Relaxed crystal structures

RbLiCrO4 (P63), relaxed in r2SCAN+rVV10:
{"group": "P6_3", "cell": {"a": 5.309, "c": 9.153}, "sites": [["Rb", "2a", 0, 0, 0], ["Li", "2b", "1/3", "2/3", 0.1859], ["Cr", "2b", "1/3", "2/3", 0.7976], ["O", "2b", "1/3", "2/3", 0.977], ["O", "6c", 0.0364, 0.3787, 0.7406]]}

NaLiTeO4 (P2/m), relaxed in r2SCAN+rVV10:
{"group": "P2/m", "cell": {"a": 5.215, "b": 3.042, "c": 6.025, "beta": 114.76}, "sites": [["Te", "1a", 0, 0, 0], ["Li", "1e", 0.5, 0.5, 0], ["Na", "1f", 0, 0.5, 0.5], ["O", "2m", 0.7895, 0, 0.1834], ["O", "2n", 0.2368, 0.5, 0.199]]}

NaLiTeO4 (P2/c), relaxed in r2SCAN+rVV10:
{"group": "P2/c", "cell": {"a": 5.896, "b": 5.93, "c": 5.201, "beta": 112.53}, "sites": [["Te", "2e", 0, 0.142, 0.25], ["Li", "2e", 0, 0.613, 0.25], ["Na", "2f", 0.5, 0.623, 0.75], ["O", "4g", 0.1829, 0.1112, 1.0032], ["O", "4g", 0.2129, 0.3575, 0.4717]]}

Li2TeO4 (Imma), relaxed in r2SCAN+rVV10:
{"group": "Imma", "cell": {"a": 5.854, "b": 6.082, "c": 8.399}, "sites": [["Te", "4a", 0, 0, 0], ["Li", "4d", 0.25, 0.25, 0.75], ["Li", "4e", 0, 0.25, 0.3483], ["O", "8h", 0, 0.9872, 0.2191], ["O", "8i", 0.2256, 0.25, 0.0017]]}

Li2TeO4 (Cmmm), relaxed in r2SCAN+rVV10:
{"group": "Cmmm", "cell": {"a": 8.953, "b": 5.72, "c": 2.999}, "sites": [["Te", "2a", 0, 0, 0], ["Li", "4f", 0.25, 0.25, 0.5], ["O", "4g", 0.2077, 0, 0], ["O", "4j", 0, 0.2297, 0.5]]}

LiZnSbO4 (Imma), relaxed in r2SCAN+rVV10:
{"group": "Imma", "cell": {"a": 5.861, "b": 6.199, "c": 8.361}, "sites": [["Sb", "4a", 0, 0, 0], ["Li", "4d", 0.25, 0.25, 0.75], ["Zn", "4e", 0, 0.25, 0.3508], ["O", "8h", 0, 0.9849, 0.229], ["O", "8i", 0.229, 0.25, 0.0012]]}

RbLiTeO4 (P21/m), relaxed in r2SCAN+rVV10:
{"group": "P2_1/m", "cell": {"a": 5.271, "b": 6.107, "c": 7.371, "beta": 118.57}, "sites": [["Te", "2a", 0, 0, 0], ["Li", "2e", 0.5144, 0.25, 0.022], ["Rb", "2e", 0.1732, 0.25, 0.5232], ["O", "4f", 0.8058, 0.0021, 0.1526], ["O", "2e", 0.2577, 0.25, 0.1675], ["O", "2e", 0.7486, 0.25, 0.832]]}

LiAlTiO4 (Pmc21), relaxed in r2SCAN+rVV10:
{"group": "Pmc2_1", "cell": {"a": 2.874, "b": 4.914, "c": 9.298}, "sites": [["Ti", "2a", 0, 0.7166, 0.141], ["Al", "2b", 0.5, 0.7735, 0.8565], ["Li", "2b", 0.5, 0.8178, 0.5291], ["O", "2a", 0, 0.4243, 0.2703], ["O", "2b", 0.5, 0.0497, 0.7123], ["O", "2a", 0, 0.9547, 0.9561], ["O", "2b", 0.5, 0.5537, 0.028]]}

LiLaTiO4 (P4/nmm), relaxed in r2SCAN+rVV10:
{"group": "P4/nmm", "origin": 2, "cell": {"a": 3.742, "c": 12.143}, "sites": [["Li", "2a", 0.75, 0.25, 0], ["Ti", "2c", 0.25, 0.25, 0.2029], ["La", "2c", 0.25, 0.25, 0.6188], ["O", "2c", 0.25, 0.25, 0.057], ["O", "4f", 0.75, 0.25, 0.2421], ["O", "2c", 0.25, 0.25, 0.4224]]}
